Relaxed structures from a DFT study of SiHF2 adsorbed on Mo/Si-terminated tetragonal MoSi2(110)

They can include metastable forms and reference structures, such as a clean host or a free molecule. Learned potentials proposed many of the starting structures, and made any amorphous part.

A slab (F2HMo28Si57), relaxed in rev-vdW-DF2 with the first 42 atoms held:
88
Lattice="12.0174 0 0 -6.0044 10.4182 0 0 0 22.5" pbc="T T F"
Si 10.746 0.245 6
Mo 8.155 0.744 6
Si 5.564 1.243 6
Si 3.021 1.733 6
Mo 0.43 2.232 6
Si 9.857 2.732 6
Si 7.314 3.222 6
Mo 4.723 3.721 6
Si 2.132 4.22 6
Si -0.411 4.71 6
Mo -3.002 5.209 6
Si 6.424 5.708 6
Si 3.881 6.198 6
Mo 1.29 6.697 6
Si -1.301 7.197 6
Si -3.844 7.686 6
Mo 5.583 8.186 6
Si 2.992 8.685 6
Si 0.449 9.175 6
Mo -2.142 9.674 6
Si -4.733 10.173 6
Mo 0 0 8.274
Si 9.426 0.499 8.274
Si 6.884 0.989 8.274
Mo 4.293 1.488 8.274
Si 1.702 1.988 8.274
Si -0.841 2.477 8.274
Mo 8.585 2.977 8.274
Si 5.994 3.476 8.274
Si 3.451 3.966 8.274
Mo 0.86 4.465 8.274
Si -1.731 4.964 8.274
Si 7.744 5.454 8.274
Mo 5.153 5.953 8.274
Si 2.562 6.452 8.274
Si 0.019 6.942 8.274
Mo -2.572 7.441 8.274
Si 6.854 7.941 8.274
Si 4.312 8.431 8.274
Mo 1.721 8.93 8.274
Si -0.871 9.429 8.274
Si -3.413 9.919 8.274
Mo 0.435 2.23 10.504
Mo 4.718 3.726 10.51
Mo -3.001 5.206 10.524
Mo 1.294 6.688 10.503
Mo 5.586 8.186 10.505
Mo -2.143 9.673 10.512
Si 10.748 0.247 10.568
Mo 8.15 0.764 10.588
Si 5.562 1.25 10.588
Si 3.014 1.734 10.558
Si 9.873 2.737 10.56
Si 7.302 3.227 10.577
Si 2.136 4.218 10.563
Si -0.411 4.709 10.57
Si 6.429 5.708 10.573
Si 3.883 6.201 10.561
Si -1.293 7.197 10.561
Si -3.843 7.687 10.561
Si 2.993 8.681 10.567
Si 0.449 9.171 10.581
Si -4.728 10.168 10.562
Mo 4.271 1.495 12.713
Mo 0.868 4.46 12.714
Mo 5.151 5.963 12.722
Mo -2.571 7.439 12.709
Mo 1.73 8.883 12.726
Mo -5.995 10.41 12.716
Si 9.456 0.483 12.828
Si 1.678 1.982 12.809
Si -0.788 2.478 12.824
Mo 8.625 3.036 12.783
Si 5.956 3.482 12.816
Si 3.475 3.966 12.816
Si -1.742 4.992 12.827
Si 7.771 5.477 12.844
Si 2.543 6.432 12.803
Si 0.055 6.931 12.805
Si 6.834 7.937 12.801
Si 4.336 8.422 12.806
Si -0.932 9.401 12.833
Si -3.398 9.92 12.818
Si 6.772 0.833 13.016
H 8.828 3.189 14.597
Si 7.815 1.845 14.842
F 6.76 2.54 15.847
F 8.727 0.982 15.852

A slab (F2HMo28Si57), relaxed in rev-vdW-DF2 with the first 42 atoms held:
88
Lattice="12.0174 0 0 -6.0044 10.4182 0 0 0 22.5" pbc="T T F"
Si 10.746 0.245 6
Mo 8.155 0.744 6
Si 5.564 1.243 6
Si 3.021 1.733 6
Mo 0.43 2.232 6
Si 9.857 2.732 6
Si 7.314 3.222 6
Mo 4.723 3.721 6
Si 2.132 4.22 6
Si -0.411 4.71 6
Mo -3.002 5.209 6
Si 6.424 5.708 6
Si 3.881 6.198 6
Mo 1.29 6.697 6
Si -1.301 7.197 6
Si -3.844 7.686 6
Mo 5.583 8.186 6
Si 2.992 8.685 6
Si 0.449 9.175 6
Mo -2.142 9.674 6
Si -4.733 10.173 6
Mo 0 0 8.274
Si 9.426 0.499 8.274
Si 6.884 0.989 8.274
Mo 4.293 1.488 8.274
Si 1.702 1.988 8.274
Si -0.841 2.477 8.274
Mo 8.585 2.977 8.274
Si 5.994 3.476 8.274
Si 3.451 3.966 8.274
Mo 0.86 4.465 8.274
Si -1.731 4.964 8.274
Si 7.744 5.454 8.274
Mo 5.153 5.953 8.274
Si 2.562 6.452 8.274
Si 0.019 6.942 8.274
Mo -2.572 7.441 8.274
Si 6.854 7.941 8.274
Si 4.312 8.431 8.274
Mo 1.721 8.93 8.274
Si -0.871 9.429 8.274
Si -3.413 9.919 8.274
Mo 0.431 2.234 10.512
Mo 4.72 3.72 10.505
Mo -3.006 5.218 10.503
Mo 1.289 6.7 10.524
Mo 5.588 8.18 10.51
Mo -2.147 9.676 10.503
Si 10.748 0.238 10.588
Mo 8.16 0.724 10.588
Si 5.562 1.241 10.568
Si 3.016 1.738 10.562
Si 9.857 2.736 10.581
Si 7.313 3.225 10.567
Si 2.132 4.219 10.561
Si -0.418 4.709 10.56
Si 6.423 5.705 10.561
Si 3.877 6.198 10.573
Si -1.301 7.197 10.57
Si -3.848 7.689 10.563
Si 3.004 8.68 10.577
Si 0.433 9.169 10.561
Si -4.726 10.172 10.558
Mo 4.283 1.496 12.716
Mo 8.576 3.023 12.725
Mo 0.86 4.468 12.709
Mo 5.155 5.943 12.722
Mo -2.579 7.447 12.714
Mo -5.982 10.411 12.713
Si 6.854 1.005 12.829
Si 1.687 1.986 12.817
Si -0.78 2.505 12.833
Si 5.97 3.484 12.805
Si 3.472 3.969 12.8
Si -1.767 4.976 12.805
Si 7.762 5.474 12.802
Si 2.535 6.43 12.844
Si 0.031 6.915 12.827
Si 6.831 7.94 12.816
Si 4.35 8.424 12.816
Mo 1.682 8.871 12.783
Si -0.923 9.43 12.824
Si -3.389 9.924 12.809
Si 9.537 0.654 13.011
H 1.483 8.718 14.598
Si 2.497 10.061 14.842
F 3.556 9.366 15.845
F 7.59 0.504 15.856

A slab (F2HMo28Si57), relaxed in rev-vdW-DF2 with the first 42 atoms held:
88
Lattice="12.0174 0 0 -6.0044 10.4182 0 0 0 22.5" pbc="T T F"
Si 10.746 0.245 6
Mo 8.155 0.744 6
Si 5.564 1.243 6
Si 3.021 1.733 6
Mo 0.43 2.232 6
Si 9.857 2.732 6
Si 7.314 3.222 6
Mo 4.723 3.721 6
Si 2.132 4.22 6
Si -0.411 4.71 6
Mo -3.002 5.209 6
Si 6.424 5.708 6
Si 3.881 6.198 6
Mo 1.29 6.697 6
Si -1.301 7.197 6
Si -3.844 7.686 6
Mo 5.583 8.186 6
Si 2.992 8.685 6
Si 0.449 9.175 6
Mo -2.142 9.674 6
Si -4.733 10.173 6
Mo 0 0 8.274
Si 9.426 0.499 8.274
Si 6.884 0.989 8.274
Mo 4.293 1.488 8.274
Si 1.702 1.988 8.274
Si -0.841 2.477 8.274
Mo 8.585 2.977 8.274
Si 5.994 3.476 8.274
Si 3.451 3.966 8.274
Mo 0.86 4.465 8.274
Si -1.731 4.964 8.274
Si 7.744 5.454 8.274
Mo 5.153 5.953 8.274
Si 2.562 6.452 8.274
Si 0.019 6.942 8.274
Mo -2.572 7.441 8.274
Si 6.854 7.941 8.274
Si 4.312 8.431 8.274
Mo 1.721 8.93 8.274
Si -0.871 9.429 8.274
Si -3.413 9.919 8.274
Mo 8.159 0.736 10.506
Mo 0.435 2.233 10.51
Mo 4.724 3.738 10.536
Mo -2.992 5.207 10.533
Si 3.87 6.201 10.538
Mo 1.288 6.698 10.508
Mo 5.577 8.17 10.537
Mo -2.137 9.679 10.506
Si 10.746 0.245 10.565
Si 5.57 1.246 10.56
Si 3.022 1.734 10.562
Si 9.859 2.726 10.565
Si 7.321 3.226 10.578
Si 2.134 4.219 10.572
Si -0.411 4.709 10.561
Si 6.448 5.703 10.613
Si -1.299 7.201 10.566
Si -3.839 7.681 10.576
Si 2.993 8.683 10.572
Si 0.447 9.175 10.563
Si -4.729 10.171 10.564
Mo 0.004 0.008 12.716
Mo 4.296 1.481 12.71
Mo 8.591 2.95 12.719
Mo 0.863 4.466 12.721
Mo -2.566 7.466 12.719
Mo 1.719 8.927 12.718
Si 9.408 0.497 12.811
Si 6.903 0.98 12.803
Si 1.682 1.991 12.809
Si -0.822 2.469 12.802
Si 5.981 3.461 12.823
Si 3.458 3.931 12.839
Si -1.703 4.965 12.823
Mo 5.101 5.961 12.805
Si 2.534 6.45 12.806
Si 0.042 6.948 12.809
Si 6.843 7.957 12.819
Si 4.327 8.462 12.836
Si -0.893 9.433 12.807
Si -3.391 9.926 12.809
Si 7.914 5.417 13.169
H 4.772 6.032 14.613
Si 6.41 5.708 14.94
F 6.245 4.452 15.936
F 6.728 6.934 15.936

A slab (F2HMo28Si57), relaxed in rev-vdW-DF2 with the first 42 atoms held:
88
Lattice="12.0174 0 0 -6.0044 10.4182 0 0 0 22.5" pbc="T T F"
Si 10.746 0.245 6
Mo 8.155 0.744 6
Si 5.564 1.243 6
Si 3.021 1.733 6
Mo 0.43 2.232 6
Si 9.857 2.732 6
Si 7.314 3.222 6
Mo 4.723 3.721 6
Si 2.132 4.22 6
Si -0.411 4.71 6
Mo -3.002 5.209 6
Si 6.424 5.708 6
Si 3.881 6.198 6
Mo 1.29 6.697 6
Si -1.301 7.197 6
Si -3.844 7.686 6
Mo 5.583 8.186 6
Si 2.992 8.685 6
Si 0.449 9.175 6
Mo -2.142 9.674 6
Si -4.733 10.173 6
Mo 0 0 8.274
Si 9.426 0.499 8.274
Si 6.884 0.989 8.274
Mo 4.293 1.488 8.274
Si 1.702 1.988 8.274
Si -0.841 2.477 8.274
Mo 8.585 2.977 8.274
Si 5.994 3.476 8.274
Si 3.451 3.966 8.274
Mo 0.86 4.465 8.274
Si -1.731 4.964 8.274
Si 7.744 5.454 8.274
Mo 5.153 5.953 8.274
Si 2.562 6.452 8.274
Si 0.019 6.942 8.274
Mo -2.572 7.441 8.274
Si 6.854 7.941 8.274
Si 4.312 8.431 8.274
Mo 1.721 8.93 8.274
Si -0.871 9.429 8.274
Si -3.413 9.919 8.274
Mo 0.436 2.233 10.511
Mo 4.713 3.721 10.51
Mo 9.01 5.207 10.524
Mo 1.285 6.692 10.503
Mo 5.584 8.183 10.509
Mo -2.14 9.674 10.503
Si 10.75 0.251 10.586
Mo 8.167 0.762 10.587
Si 5.562 1.247 10.567
Si 3.015 1.731 10.565
Si 9.87 2.731 10.579
Si 7.299 3.232 10.561
Si 2.13 4.22 10.562
Si -0.419 4.71 10.57
Si 6.422 5.709 10.572
Si 3.875 6.199 10.563
Si -1.298 7.198 10.562
Si -3.846 7.689 10.56
Si 2.99 8.681 10.576
Si 0.447 9.172 10.57
Si -4.726 10.169 10.557
Mo 4.281 1.486 12.714
Mo 0.861 4.468 12.714
Mo 5.146 5.952 12.721
Mo -2.574 7.449 12.71
Mo 1.701 8.892 12.725
Mo -5.984 10.407 12.712
Si 6.847 0.978 12.823
Si 1.679 1.989 12.827
Si -0.796 2.468 12.824
Mo 8.567 3.042 12.786
Si 5.943 3.492 12.829
Si 3.468 3.96 12.81
Si -1.753 4.995 12.839
Si 7.761 5.478 12.83
Si 2.525 6.452 12.805
Si 0.035 6.918 12.807
Si 6.843 7.939 12.805
Si 4.355 8.39 12.816
Si -0.902 9.427 12.815
Si -3.389 9.921 12.804
Si 9.471 0.326 13.001
H 8.434 3.267 14.6
Si 8.867 1.638 14.84
F 7.696 1.171 15.846
F 10.104 1.877 15.85

A slab (F2HMo28Si57), relaxed in rev-vdW-DF2 with the first 42 atoms held:
88
Lattice="12.0174 0 0 -6.0044 10.4182 0 0 0 22.5" pbc="T T F"
Si 10.746 0.245 6
Mo 8.155 0.744 6
Si 5.564 1.243 6
Si 3.021 1.733 6
Mo 0.43 2.232 6
Si 9.857 2.732 6
Si 7.314 3.222 6
Mo 4.723 3.721 6
Si 2.132 4.22 6
Si -0.411 4.71 6
Mo -3.002 5.209 6
Si 6.424 5.708 6
Si 3.881 6.198 6
Mo 1.29 6.697 6
Si -1.301 7.197 6
Si -3.844 7.686 6
Mo 5.583 8.186 6
Si 2.992 8.685 6
Si 0.449 9.175 6
Mo -2.142 9.674 6
Si -4.733 10.173 6
Mo 0 0 8.274
Si 9.426 0.499 8.274
Si 6.884 0.989 8.274
Mo 4.293 1.488 8.274
Si 1.702 1.988 8.274
Si -0.841 2.477 8.274
Mo 8.585 2.977 8.274
Si 5.994 3.476 8.274
Si 3.451 3.966 8.274
Mo 0.86 4.465 8.274
Si -1.731 4.964 8.274
Si 7.744 5.454 8.274
Mo 5.153 5.953 8.274
Si 2.562 6.452 8.274
Si 0.019 6.942 8.274
Mo -2.572 7.441 8.274
Si 6.854 7.941 8.274
Si 4.312 8.431 8.274
Mo 1.721 8.93 8.274
Si -0.871 9.429 8.274
Si -3.413 9.919 8.274
Mo 0.435 2.23 10.504
Mo 4.717 3.726 10.51
Mo -3.001 5.206 10.524
Mo 1.294 6.688 10.503
Mo 5.586 8.187 10.505
Mo -2.143 9.672 10.512
Si 10.748 0.247 10.568
Mo 8.15 0.764 10.589
Si 5.562 1.25 10.588
Si 3.014 1.734 10.558
Si 9.872 2.737 10.56
Si 7.301 3.226 10.576
Si 2.136 4.218 10.563
Si -0.411 4.709 10.57
Si 6.428 5.709 10.573
Si 3.882 6.201 10.561
Si -1.294 7.197 10.56
Si -3.844 7.687 10.561
Si 2.992 8.681 10.567
Si 0.449 9.17 10.581
Si -4.728 10.168 10.562
Mo 4.271 1.495 12.713
Mo 0.867 4.459 12.714
Mo 5.15 5.963 12.722
Mo -2.571 7.439 12.709
Mo 1.729 8.883 12.726
Mo -5.995 10.41 12.716
Si 9.456 0.484 12.828
Si 1.678 1.982 12.809
Si -0.789 2.477 12.825
Mo 8.623 3.036 12.783
Si 5.956 3.482 12.816
Si 3.475 3.967 12.816
Si -1.743 4.991 12.827
Si 7.77 5.477 12.844
Si 2.543 6.432 12.803
Si 0.055 6.93 12.805
Si 6.833 7.937 12.8
Si 4.336 8.422 12.805
Si -0.932 9.401 12.833
Si -3.398 9.92 12.818
Si 6.773 0.834 13.014
H 8.828 3.192 14.595
Si 7.816 1.847 14.842
F 8.734 0.982 15.847
F 6.764 2.539 15.853
